Relaxed structures: Pnma ZrGe(110) on I-42d CuBSe2(101)

2 cells of ZrGe(110) on 3 of CuBSe2(101), with [1-11] along [1-3-1]; the film is strained by +1.8% and −2.2% in the plane and +0.2% along its normal. The learned potential PET-MAD placed the film on the substrate, for up to three pairs of terminations. DFT then relaxed up to 6 Å on each side of the interface, with the rest of the substrate held and the rest of the film rigid, and the same atoms of each slab alone.

The interface (24 B, 24 Cu, 28 Ge, 48 Se and 28 Zr atoms), relaxed in r2SCAN+rVV10:
152
Lattice="7.91 5.4954 0 -7.91 5.4954 0 0 0 43.2" pbc="T T F"
Se -3.991 6.02 6.508
Se 1.282 6.02 6.508
Se 6.555 6.02 6.508
Se -1.547 3.812 7.206
Se 3.727 3.812 7.206
Se 1.09 9.307 7.206
B -2.347 1.992 7.392
B -4.984 7.487 7.392
B 0.29 7.487 7.392
B -2.644 5.412 7.926
B 2.629 5.412 7.926
B -0.008 10.907 7.926
Se 1.237 1.632 8.322
Se -1.399 7.128 8.322
Se 3.874 7.128 8.322
Cu -0.058 3.471 9.054
Cu -2.695 8.966 9.054
Cu 2.579 8.966 9.054
Se -3.705 5.069 9.68
Se 1.568 5.069 9.68
Se 6.841 5.069 9.68
Cu -5.27 6.785 10.213
Cu 0.004 6.785 10.213
Cu 5.277 6.785 10.213
Se -1.321 3.096 11.029
Se 3.953 3.096 11.029
Se 1.316 8.592 11.029
B -2.639 4.658 11.405
B 2.634 4.658 11.405
B -0.002 10.153 11.405
Se 1.075 0.86 11.973
Se -1.562 6.356 11.973
Se 3.712 6.356 11.973
B 0 2.55 12.551
B -2.637 8.046 12.551
B 2.637 8.046 12.551
Se -3.955 4.124 12.916
Se 1.318 4.124 12.916
Se -1.318 9.619 12.916
Cu -5.273 5.931 13.708
Cu 0 5.931 13.708
Cu 5.273 5.931 13.708
Se -1.075 2.125 14.286
Se -3.712 7.621 14.286
Se 1.562 7.621 14.286
Cu -2.637 3.815 14.864
Cu 2.637 3.815 14.864
Cu 0 9.311 14.864
Se -6.592 5.622 15.656
Se -1.318 5.622 15.656
Se 3.955 5.622 15.656
B 0 1.7 16.021
B -2.637 7.196 16.021
B 2.637 7.196 16.021
Se -4.198 3.39 16.599
Se 1.075 3.39 16.599
Se -1.562 8.886 16.599
B -5.273 5.08 17.178
B 0 5.08 17.178
B 5.273 5.08 17.178
Se -1.318 1.158 17.543
Se -3.955 6.654 17.543
Se 1.318 6.654 17.543
Cu -2.637 2.965 18.334
Cu 2.637 2.965 18.334
Cu 0 8.461 18.334
Se -6.349 4.652 18.908
Se -1.081 4.654 18.942
Se 4.185 4.663 18.904
Cu -0.034 0.811 19.501
Cu -2.642 6.334 19.482
Cu 2.615 6.339 19.511
Se 1.262 2.657 20.203
Se -1.341 8.161 20.234
Se 3.972 8.14 20.279
B -5.26 4.226 20.635
B 5.247 4.228 20.637
B -0.016 4.226 20.708
Se -4.193 5.927 21.213
Se 6.328 5.903 21.236
Se 1.086 5.896 21.263
B 2.548 2.127 21.701
B -0.06 7.563 21.737
B -2.626 2.146 21.829
Se 3.851 3.716 22.117
Se 1.329 9.116 22.166
Se -1.313 3.7 22.303
Cu -7.813 5.509 22.759
Cu 2.574 5.526 23.172
Cu -2.746 5.63 23.192
Cu -4.453 3.854 23.301
Se 1.557 1.692 23.415
Se -1 7.212 23.488
Se 4.43 7.023 23.616
Cu -2.904 8.495 24.017
Cu 0.061 3.287 24.514
Ge -4.324 5.419 25.053
Ge 1.515 5.195 25.219
Zr 2.713 2.733 25.616
Zr 2.867 8.121 25.613
Zr -2.071 6.815 26.005
Zr 5.78 6.789 26.076
Ge 5.061 4.03 26.239
Ge -2.687 3.973 26.334
Ge 0.507 1.211 26.596
Ge 0.548 6.868 26.734
Zr -0.147 4.091 27.23
Zr -0.232 9.582 27.274
Zr -5.102 5.475 27.671
Zr 2.895 5.479 27.723
Ge 2.037 2.798 28.205
Ge 2.08 8.377 28.187
Ge -2.466 5.569 28.467
Ge 5.477 5.575 28.488
Zr -3.219 2.727 28.922
Zr -3.229 8.231 28.862
Zr -0.177 1.315 29.402
Zr -0.179 6.803 29.419
Ge -0.961 3.954 29.88
Ge -0.971 9.424 29.883
Ge -5.473 6.688 30.195
Ge 2.436 6.699 30.198
Zr 1.661 4.056 30.621
Zr 1.661 9.551 30.621
Zr -3.184 5.518 31.139
Zr 4.726 5.519 31.139
Ge -3.979 2.888 31.569
Ge 3.931 2.889 31.569
Ge -0.582 5.654 31.878
Ge 7.328 5.654 31.878
Zr -1.378 2.77 32.354
Zr -1.378 8.265 32.354
Zr 1.675 1.355 32.864
Zr 1.675 6.85 32.864
Ge 0.913 4.046 33.251
Ge 0.913 9.541 33.251
Ge -3.618 6.723 33.586
Ge 4.292 6.723 33.586
Zr -4.396 4.114 34.023
Zr 3.514 4.114 34.023
Zr -1.374 5.467 34.472
Zr 6.536 5.467 34.472
Ge -2.162 2.782 35.163
Ge -2.162 8.278 35.163
Zr 0.515 2.77 35.571
Zr 0.515 8.265 35.571
Ge -6.854 5.578 35.697
Ge 1.056 5.578 35.697
Zr -4.513 6.911 36.114
Zr 3.397 6.911 36.114
Ge -5.079 4.163 36.75
Ge 2.831 4.163 36.75

The strained slab of Pnma ZrGe(110) alone (28 Ge and 28 Zr atoms), relaxed in r2SCAN+rVV10:
56
Lattice="7.91 5.4954 0 -7.91 5.4954 0 0 0 25.6" pbc="T T F"
Ge -4.379 5.451 6.942
Ge 3.531 5.452 6.942
Zr 2.9 2.676 7.576
Zr 2.9 8.17 7.576
Ge -2.659 4.004 8.01
Ge 5.25 4.004 8.011
Zr -2.11 6.83 8.089
Zr 5.8 6.83 8.09
Ge 0.551 1.302 8.525
Ge 0.551 6.798 8.525
Zr -0.215 4.102 9.192
Zr -0.214 9.598 9.192
Zr -5.113 5.473 9.637
Zr 2.798 5.473 9.637
Ge 2.026 2.853 10.094
Ge 2.026 8.349 10.093
Ge -2.501 5.555 10.415
Ge 5.409 5.554 10.415
Zr -3.263 2.739 10.812
Zr -3.262 8.235 10.812
Zr -0.225 1.343 11.318
Zr -0.224 6.838 11.319
Ge -1.012 3.967 11.798
Ge -1.012 9.463 11.799
Ge -5.526 6.717 12.111
Ge 2.384 6.717 12.111
Zr 1.61 4.076 12.54
Zr 1.61 9.572 12.54
Zr -3.235 5.539 13.058
Zr 4.675 5.539 13.058
Ge -4.03 2.909 13.488
Ge 3.88 2.909 13.488
Ge -0.633 5.675 13.797
Ge 7.277 5.675 13.797
Zr -1.429 2.79 14.273
Zr -1.429 8.286 14.273
Zr 1.624 1.375 14.782
Zr 1.624 6.87 14.782
Ge 0.861 4.067 15.169
Ge 0.861 9.562 15.169
Ge -3.67 6.744 15.505
Ge 4.24 6.744 15.505
Zr -4.448 4.135 15.941
Zr 3.462 4.135 15.941
Zr -1.425 5.488 16.391
Zr 6.484 5.488 16.391
Ge -2.214 2.803 17.082
Ge -2.214 8.298 17.082
Zr 0.464 2.791 17.489
Zr 0.464 8.286 17.489
Ge -6.905 5.598 17.616
Ge 1.005 5.598 17.616
Zr -4.565 6.931 18.033
Zr 3.345 6.931 18.033
Ge -5.13 4.184 18.669
Ge 2.78 4.184 18.669

The interface (24 B, 24 Cu, 28 Ge, 48 Se and 28 Zr atoms), relaxed in r2SCAN+rVV10:
152
Lattice="7.91 5.4954 0 -7.91 5.4954 0 0 0 43.2" pbc="T T F"
Se -3.991 6.02 6.78
Se 1.282 6.02 6.78
Se 6.555 6.02 6.78
Se -1.547 3.812 7.478
Se 3.727 3.812 7.478
Se 1.09 9.307 7.478
B -2.347 1.992 7.663
B -4.984 7.487 7.663
B 0.29 7.487 7.663
B -2.644 5.412 8.198
B 2.629 5.412 8.198
B -0.008 10.907 8.198
Se 1.237 1.632 8.593
Se -1.399 7.128 8.593
Se 3.874 7.128 8.593
Cu -0.058 3.471 9.325
Cu -2.695 8.966 9.325
Cu 2.579 8.966 9.325
Se -3.705 5.069 9.952
Se 1.568 5.069 9.952
Se 6.841 5.069 9.952
Cu -5.27 6.785 10.485
Cu 0.004 6.785 10.485
Cu 5.277 6.785 10.485
Se -1.321 3.096 11.3
Se 3.953 3.096 11.3
Se 1.316 8.592 11.3
B -2.639 4.658 11.676
B 2.634 4.658 11.676
B -0.002 10.153 11.676
Se 1.075 0.86 12.244
Se -1.562 6.356 12.244
Se 3.712 6.356 12.244
B 0 2.55 12.822
B -2.637 8.046 12.822
B 2.637 8.046 12.822
Se -3.955 4.124 13.187
Se 1.318 4.124 13.187
Se -1.318 9.619 13.187
Cu -5.273 5.931 13.979
Cu 0 5.931 13.979
Cu 5.273 5.931 13.979
Se -1.075 2.125 14.557
Se -3.712 7.621 14.557
Se 1.562 7.621 14.557
Cu -2.637 3.815 15.136
Cu 2.637 3.815 15.136
Cu 0 9.311 15.136
Se -6.592 5.622 15.928
Se -1.318 5.622 15.928
Se 3.955 5.622 15.928
B 0 1.7 16.293
B -2.637 7.196 16.293
B 2.637 7.196 16.293
Se -4.198 3.39 16.871
Se 1.075 3.39 16.871
Se -1.562 8.886 16.871
B -5.273 5.08 17.449
B 0 5.08 17.449
B 5.273 5.08 17.449
Se -1.318 1.158 17.814
Se -3.955 6.654 17.814
Se 1.318 6.654 17.814
Cu -2.637 2.965 18.606
Cu 2.637 2.965 18.606
Cu 0 8.461 18.606
Se -6.355 4.668 19.191
Se -1.064 4.653 19.177
Se 4.175 4.655 19.181
Cu -0.065 0.805 19.799
Cu -2.658 6.295 19.769
Cu 2.552 6.295 19.824
Se 1.3 2.627 20.45
Se -1.338 8.129 20.506
Se 3.895 8.123 20.485
B -5.299 4.209 20.928
B -0.016 4.191 20.918
B 5.25 4.194 20.903
Se 6.295 5.864 21.538
Se -4.126 5.823 21.551
Se 1.028 5.885 21.603
B 2.639 2.027 21.91
B -2.753 2.093 22.03
B -0.077 7.646 22.078
Se 3.932 3.608 22.44
Se -1.435 3.726 22.353
Se 1.238 9.215 22.467
Cu 2.814 5.616 23.092
Se 1.459 1.49 23.429
Cu 7.052 5 23.625
Cu -3.048 5.446 23.789
Se -1.136 7.135 23.79
Se 4.283 7.31 23.817
Cu 0.031 3.262 24.113
Cu -4.864 3.815 24.328
Cu -2.743 8.974 24.563
Zr -6.894 5.462 25.511
Zr 0.603 5.636 25.459
Ge 1.731 2.898 25.732
Ge 6.22 5.34 25.894
Ge 1.636 8.2 25.87
Ge -1.975 5.214 25.995
Zr -1.042 8.2 26.556
Zr -1.045 2.704 26.651
Zr -4.128 4.11 27.124
Zr 3.833 4.164 27.095
Ge -3.395 6.961 27.247
Ge 4.544 6.933 27.324
Ge 1.17 4.291 27.816
Ge 1.188 9.707 27.904
Zr 1.977 1.413 28.205
Zr 1.979 6.872 28.276
Zr -1.119 5.468 28.745
Zr 6.832 5.463 28.728
Ge -0.298 2.601 29.224
Ge -0.325 8.092 29.202
Ge -3.699 5.407 29.535
Ge 4.252 5.385 29.529
Zr -2.924 2.726 29.941
Zr -2.919 8.213 29.913
Zr -5.956 4.142 30.494
Zr 1.955 4.159 30.461
Ge -5.19 7.021 30.904
Ge 2.72 7.021 30.904
Ge -0.668 4.271 31.246
Ge -0.668 9.766 31.246
Zr 0.105 1.4 31.643
Zr 0.105 6.895 31.643
Zr -2.917 5.481 32.202
Zr 4.993 5.481 32.202
Ge -2.152 2.654 32.622
Ge -2.152 8.149 32.622
Ge -5.518 5.348 32.9
Ge 2.392 5.348 32.9
Zr 3.172 2.747 33.373
Zr 3.172 8.242 33.373
Zr 0.106 4.15 33.88
Zr 0.106 9.645 33.88
Ge 0.89 1.487 34.253
Ge 0.89 6.982 34.253
Ge -2.411 4.23 34.945
Ge 5.498 4.23 34.945
Zr -1.719 1.411 35.038
Zr -1.719 6.906 35.038
Zr -4.753 5.513 35.484
Zr 3.157 5.513 35.484
Ge -3.985 8.144 36.186
Ge 3.925 8.144 36.186
Zr 1.285 2.906 36.482
Ge -7.385 5.65 36.45
Ge 0.525 5.65 36.45
Zr 1.285 8.401 36.482

The strained slab of Pnma ZrGe(110) alone (28 Ge and 28 Zr atoms), relaxed in r2SCAN+rVV10:
56
Lattice="7.91 5.4954 0 -7.91 5.4954 0 0 0 24" pbc="T T F"
Ge 1.603 2.88 6.607
Zr -7.12 5.628 6.58
Zr 0.79 5.628 6.58
Ge 1.604 8.376 6.607
Ge -1.823 5.388 6.909
Ge 6.087 5.388 6.91
Zr -1.044 2.785 7.569
Zr -1.044 8.28 7.569
Zr -4.097 4.16 8.049
Zr 3.813 4.16 8.049
Ge -3.403 6.988 8.109
Ge 4.507 6.988 8.11
Ge 1.212 4.216 8.803
Ge 1.212 9.711 8.803
Zr 1.984 1.385 9.168
Zr 1.984 6.88 9.168
Zr -1.063 5.498 9.694
Zr 6.847 5.498 9.695
Ge -0.297 2.624 10.152
Ge -0.297 8.119 10.152
Ge -3.654 5.412 10.456
Ge 4.255 5.412 10.456
Zr -2.911 2.731 10.856
Zr -2.911 8.226 10.855
Zr -5.929 4.15 11.414
Zr 1.981 4.15 11.414
Ge -5.161 7.02 11.836
Ge 2.748 7.02 11.836
Ge -0.639 4.269 12.178
Ge -0.64 9.764 12.178
Zr 0.133 1.398 12.575
Zr 0.133 6.893 12.575
Zr -2.888 5.479 13.134
Zr 5.022 5.479 13.134
Ge -2.124 2.652 13.555
Ge -2.124 8.147 13.555
Ge -5.489 5.346 13.832
Ge 2.421 5.346 13.832
Zr 3.2 2.745 14.305
Zr 3.2 8.24 14.305
Zr 0.135 4.148 14.812
Zr 0.135 9.643 14.812
Ge 0.919 1.485 15.185
Ge 0.919 6.98 15.185
Ge -2.383 4.228 15.877
Ge 5.527 4.228 15.877
Zr -1.69 1.409 15.97
Zr -1.69 6.904 15.97
Zr -4.725 5.511 16.416
Zr 3.185 5.511 16.416
Ge -3.956 8.142 17.118
Ge 3.954 8.142 17.118
Zr 1.314 2.904 17.414
Ge -7.356 5.648 17.383
Ge 0.554 5.648 17.383
Zr 1.314 8.399 17.414

The interface (24 B, 24 Cu, 28 Ge, 48 Se and 28 Zr atoms), relaxed in r2SCAN+rVV10:
152
Lattice="7.91 5.4954 0 -7.91 5.4954 0 0 0 44.8" pbc="T T F"
Se -3.314 2.655 7.251
Se 1.959 2.655 7.251
Se -0.678 8.151 7.251
Cu 0.083 1.523 7.521
Cu -2.554 7.018 7.521
Cu 2.72 7.018 7.521
Cu -5.023 3.924 8.303
Cu 0.25 3.924 8.303
Cu 5.524 3.924 8.303
Se -4.029 6.006 8.853
Se 1.244 6.006 8.853
Se 6.517 6.006 8.853
B -2.696 2.156 9.152
B 2.577 2.156 9.152
B -0.06 7.652 9.152
Se -1.565 3.82 9.78
Se 3.709 3.82 9.78
Se 1.072 9.315 9.78
B 0.003 0.025 10.35
B -2.634 5.52 10.35
B 2.639 5.52 10.35
Se 1.303 1.599 10.716
Se -1.333 7.095 10.716
Se 3.94 7.095 10.716
Cu -0.002 3.41 11.506
Cu -2.639 8.906 11.506
Cu 2.634 8.906 11.506
Se -3.711 5.089 12.081
Se 1.562 5.089 12.081
Se 6.835 5.089 12.081
Cu -5.273 6.781 12.656
Cu 0 6.781 12.656
Cu 5.273 6.781 12.656
Se -1.318 3.092 13.447
Se 3.955 3.092 13.447
Se 1.318 8.588 13.447
B -2.637 4.666 13.812
B 2.637 4.666 13.812
B 0 10.161 13.812
Se 1.075 0.86 14.391
Se -1.562 6.356 14.391
Se 3.712 6.356 14.391
B 0 2.55 14.969
B -2.637 8.046 14.969
B 2.637 8.046 14.969
Se -3.955 4.124 15.334
Se 1.318 4.124 15.334
Se -1.318 9.619 15.334
Cu -5.273 5.931 16.126
Cu 0 5.931 16.126
Cu 5.273 5.931 16.126
Se -1.075 2.125 16.704
Se -3.712 7.621 16.704
Se 1.562 7.621 16.704
Cu -2.637 3.815 17.282
Cu 2.637 3.815 17.282
Cu 0 9.311 17.282
Se -6.592 5.622 18.074
Se -1.318 5.622 18.074
Se 3.955 5.622 18.074
B 0 1.7 18.439
B -2.637 7.196 18.439
B 2.637 7.196 18.439
Se -4.198 3.39 19.017
Se 1.075 3.39 19.017
Se -1.562 8.886 19.017
B -5.274 5.085 19.588
B -0.004 5.098 19.604
B 5.261 5.084 19.57
Se -1.314 1.139 19.982
Se -3.948 6.632 19.98
Se 1.326 6.656 19.976
Cu -2.603 2.974 20.724
Cu 2.65 2.964 20.733
Cu 0.064 8.506 20.706
Se -6.317 4.702 21.334
Se -1.058 4.659 21.348
Se 4.151 4.726 21.259
Cu -0.102 0.768 22.013
Cu -2.725 6.269 21.999
Cu 2.531 6.362 22.019
Se -1.402 8.138 22.505
Se 3.956 8.172 22.642
Se 1.296 2.581 22.651
B 5.255 4.239 22.912
B -5.256 4.217 23.073
B 0.072 4.306 23.057
B 2.842 2.17 23.819
Se 6.248 5.84 23.8
Se 1.038 5.933 23.815
Se -4.173 5.841 23.889
B -0.194 7.659 24.106
B -2.761 2.141 24.21
Se 3.835 3.809 24.347
Se 1.104 9.274 24.358
Se -1.169 3.523 24.578
Ge -1.532 7.597 25.795
Ge 4.259 7.326 26.069
Zr -2.442 5.038 26.425
Zr 5.43 4.813 26.484
Zr 0.491 3.473 26.915
Zr 0.604 9.068 26.984
Ge -0.191 0.725 27.174
Ge -0.032 6.157 27.195
Ge 3.167 3.458 27.506
Ge -4.663 3.587 27.492
Zr 2.534 6.29 28.046
Zr -5.481 6.295 28.124
Zr -2.403 7.691 28.485
Zr -2.363 2.192 28.591
Ge -3.179 5.088 29.024
Ge 4.714 5.023 29.061
Ge 0.219 2.256 29.331
Ge 0.206 7.732 29.343
Zr -0.567 4.907 29.756
Zr -0.557 10.409 29.764
Zr 2.498 8.996 30.228
Zr 2.483 3.499 30.275
Ge -6.207 6.121 30.74
Ge 1.706 6.129 30.71
Ge -2.811 8.872 31.039
Ge -2.812 3.4 31.053
Zr -3.584 6.247 31.475
Zr 4.326 6.247 31.475
Zr -0.519 2.214 31.993
Zr -0.519 7.71 31.993
Ge -1.314 5.08 32.422
Ge 6.596 5.08 32.422
Ge 2.083 2.35 32.731
Ge 2.082 7.846 32.731
Zr -6.623 4.961 33.208
Zr 1.287 4.961 33.208
Zr -3.571 3.546 33.717
Zr 4.34 3.546 33.717
Ge -4.333 6.237 34.104
Ge 3.577 6.237 34.104
Ge -0.954 3.419 34.44
Ge -0.954 8.915 34.44
Zr -1.732 6.306 34.876
Zr 6.178 6.306 34.876
Zr 1.29 2.163 35.326
Zr 1.29 7.659 35.326
Ge 0.502 4.974 36.017
Ge 0.502 10.469 36.017
Zr -4.73 4.961 36.424
Zr 3.18 4.962 36.424
Ge -4.189 7.769 36.551
Ge 3.721 7.769 36.551
Zr -1.849 3.607 36.968
Zr -1.849 9.102 36.968
Ge -2.414 6.355 37.603
Ge 5.495 6.355 37.603
